Relaxed structures: P4/mcc NbTe4(100) on Fm-3m Au(110)

3 cells of NbTe4(100) on 12 of Au(110), with [001] along [1-1-1]; the film is strained by +3.3% and +2.5% in the plane and −0.7% along its normal. The learned potential PET-MAD placed the film on the substrate, for up to three pairs of terminations. DFT then relaxed up to 6 Å on each side of the interface, with the rest of the substrate held and the rest of the film rigid, and the same atoms of each slab alone.

The interface (96 Au, 12 Nb and 48 Te atoms), relaxed in r2SCAN+rVV10:
156
Lattice="5.8147 4.1116 0 -11.6294 16.4465 0 0 0 35.84" pbc="T T F"
Au -1.448 2.052 6.651
Au 1.46 2.052 6.651
Au -4.355 6.164 6.651
Au -1.447 6.164 6.651
Au 1.46 6.164 6.651
Au -7.262 10.275 6.651
Au -4.355 10.275 6.651
Au -1.447 10.275 6.651
Au -10.17 14.387 6.651
Au -7.262 14.387 6.651
Au -4.355 14.387 6.651
Au -7.262 18.499 6.651
Au -2.903 4.108 7.91
Au 0.005 4.108 7.91
Au 2.912 4.108 7.91
Au -5.81 8.22 7.91
Au -2.903 8.22 7.91
Au 0.005 8.22 7.91
Au -8.717 12.331 7.91
Au -5.81 12.331 7.91
Au -2.903 12.331 7.91
Au -11.625 16.443 7.91
Au -8.717 16.443 7.91
Au -5.81 16.443 7.91
Au -1.45 2.054 9.494
Au 1.458 2.054 9.494
Au -4.357 6.166 9.494
Au -1.45 6.166 9.494
Au 1.458 6.166 9.494
Au -7.264 10.278 9.494
Au -4.357 10.278 9.494
Au -1.45 10.278 9.494
Au -10.172 14.389 9.494
Au -7.264 14.389 9.494
Au -4.357 14.389 9.494
Au -7.264 18.501 9.494
Au 0.002 0.001 10.908
Au -2.906 4.112 10.908
Au 0.002 4.112 10.908
Au 2.909 4.112 10.908
Au -5.813 8.224 10.908
Au -2.906 8.224 10.908
Au 0.002 8.224 10.908
Au -8.72 12.336 10.908
Au -5.813 12.336 10.908
Au -2.906 12.336 10.908
Au -8.72 16.447 10.908
Au -5.813 16.447 10.908
Au -7.304 14.341 12.333
Au 1.421 2.063 12.364
Au -4.342 6.174 12.368
Au -1.449 6.207 12.386
Au 1.444 6.173 12.37
Au 4.358 6.151 12.371
Au -7.255 10.32 12.351
Au -4.323 10.322 12.413
Au -1.445 10.285 12.385
Au -4.372 14.383 12.369
Au -4.393 18.442 12.413
Au -7.274 18.509 12.378
Au -5.768 8.266 13.696
Au -8.789 16.424 13.675
Au -2.886 4.114 13.761
Au -0.023 4.133 13.806
Au 2.887 4.093 13.798
Au 0.014 8.263 13.838
Au -5.77 12.374 13.842
Au -2.857 12.413 13.81
Au -5.9 16.361 13.79
Au -2.889 8.289 13.873
Au -3.015 16.345 13.888
Au -5.832 20.508 13.856
Au -7.104 10.425 15.232
Au -7.49 14.231 15.16
Au 1.369 2.064 15.303
Au 4.364 6.135 15.268
Au -4.247 6.188 15.289
Au -1.423 6.215 15.323
Au 1.423 6.17 15.25
Au -1.348 10.349 15.324
Au -7.393 18.445 15.318
Au -4.183 10.511 15.397
Au -4.427 14.331 15.41
Au -4.579 18.281 15.357
Au -5.527 8.358 16.412
Au -8.991 16.292 16.378
Au 2.874 8.22 16.591
Au 0.059 4.035 16.708
Au 2.879 4.081 16.692
Au -2.629 12.613 16.679
Au -6.19 16.139 16.665
Au 5.665 4.036 16.769
Au -2.74 8.3 16.797
Au 0.065 8.351 16.771
Au -2.75 15.747 17.172
Au -6.205 13.241 17.316
Te -4.756 11.193 18.299
Te -4.442 17.56 18.322
Te -0.88 5.792 18.525
Te 3.004 6.337 18.531
Te -0.844 11.83 18.755
Te -8.436 16.942 18.868
Te -3.039 8.749 19.614
Te -6.219 19.986 19.617
Te 0.838 3.361 19.69
Te 1.24 8.834 19.68
Te -2.513 14.329 19.734
Te -6.743 14.45 19.815
Nb -5.576 9.646 20.647
Nb -3.037 11.427 20.627
Nb -1.868 4.016 20.656
Nb 1.077 6.104 20.668
Nb -9.521 14.994 20.706
Nb -6.209 17.319 20.657
Te 3.772 5.393 21.539
Te -1.622 6.79 21.534
Te -0.189 10.898 21.57
Te -5.526 12.353 21.577
Te -3.72 16.377 21.588
Te -9.15 17.867 21.59
Te -1.858 13.291 22.674
Te -7.421 15.454 22.723
Te 0.149 4.32 22.759
Te 1.989 7.892 22.768
Te -3.721 9.754 22.801
Te -5.586 18.999 22.823
Te -0.912 5.961 24.942
Te 3.188 6.326 24.942
Te -4.788 11.443 24.942
Te -0.688 11.808 24.942
Te -8.665 16.925 24.942
Te -4.565 17.291 24.942
Te 0.931 3.353 26.189
Te -2.945 8.835 26.189
Te 1.35 8.931 26.188
Te -6.822 14.318 26.189
Te -2.526 14.413 26.188
Te -6.403 19.895 26.188
Nb -1.768 4.09 27.014
Nb 1.143 6.147 27.015
Nb -5.645 9.573 27.014
Nb -2.734 11.629 27.015
Nb -9.521 15.055 27.014
Nb -6.61 17.112 27.015
Te 3.781 5.486 28.13
Te -1.507 6.803 28.127
Te -0.095 10.968 28.13
Te -5.383 12.285 28.127
Te -3.971 16.451 28.13
Te -9.259 17.767 28.127
Te 0.045 4.606 29.192
Te 2.237 7.678 29.197
Te -3.831 10.088 29.192
Te -1.639 13.161 29.197
Te -7.708 15.57 29.192
Te -5.516 18.643 29.197

The strained slab of P4/mcc NbTe4(100) alone (12 Nb and 48 Te atoms), relaxed in r2SCAN+rVV10:
60
Lattice="5.8147 4.1116 0 -11.6294 16.4465 0 0 0 24" pbc="T T F"
Te 3.052 6.484 6.624
Te -4.69 11.264 6.623
Te -8.463 16.6 6.729
Te -4.806 17.596 6.729
Te -0.756 5.7 7.045
Te -0.883 12.047 7.046
Te 1.558 8.596 7.589
Te -3.196 9.152 7.588
Te -6.907 14.399 7.84
Te -6.363 19.798 7.841
Te 0.972 3.257 8.042
Te -2.61 14.49 8.043
Nb -1.85 3.736 8.944
Nb 1.462 6.078 8.944
Nb -5.601 9.901 8.944
Nb -3.1 11.669 8.944
Nb -9.542 15.042 8.901
Nb -6.634 17.098 8.901
Te -1.469 6.71 9.444
Te -0.168 11.037 9.444
Te -3.941 16.372 9.81
Te -9.328 17.823 9.811
Te 3.961 5.197 9.893
Te -5.6 12.55 9.892
Te 0.249 4.278 11.012
Te 2.035 7.92 11.009
Te -3.674 9.826 11.009
Te -1.889 13.468 11.011
Te -7.542 15.296 11.023
Te -5.727 18.897 11.024
Te -0.933 5.949 13.101
Te 3.166 6.314 13.102
Te -4.81 11.431 13.101
Te -0.71 11.796 13.102
Te -8.686 16.913 13.101
Te -4.587 17.278 13.102
Te 0.909 3.341 14.349
Te -2.967 8.823 14.349
Te 1.328 8.919 14.347
Te -6.844 14.305 14.349
Te -2.548 14.401 14.347
Te -6.425 19.883 14.347
Nb -1.79 4.078 15.173
Nb 1.121 6.135 15.175
Nb -5.667 9.56 15.173
Nb -2.755 11.617 15.175
Nb -9.543 15.042 15.173
Nb -6.632 17.099 15.175
Te 3.76 5.474 16.289
Te -1.528 6.79 16.287
Te -0.117 10.956 16.289
Te -5.405 12.272 16.287
Te -3.993 16.438 16.289
Te -9.281 17.755 16.287
Te 0.023 4.593 17.352
Te 2.215 7.666 17.357
Te -3.853 10.075 17.352
Te -1.661 13.148 17.357
Te -7.73 15.558 17.352
Te -5.538 18.63 17.357
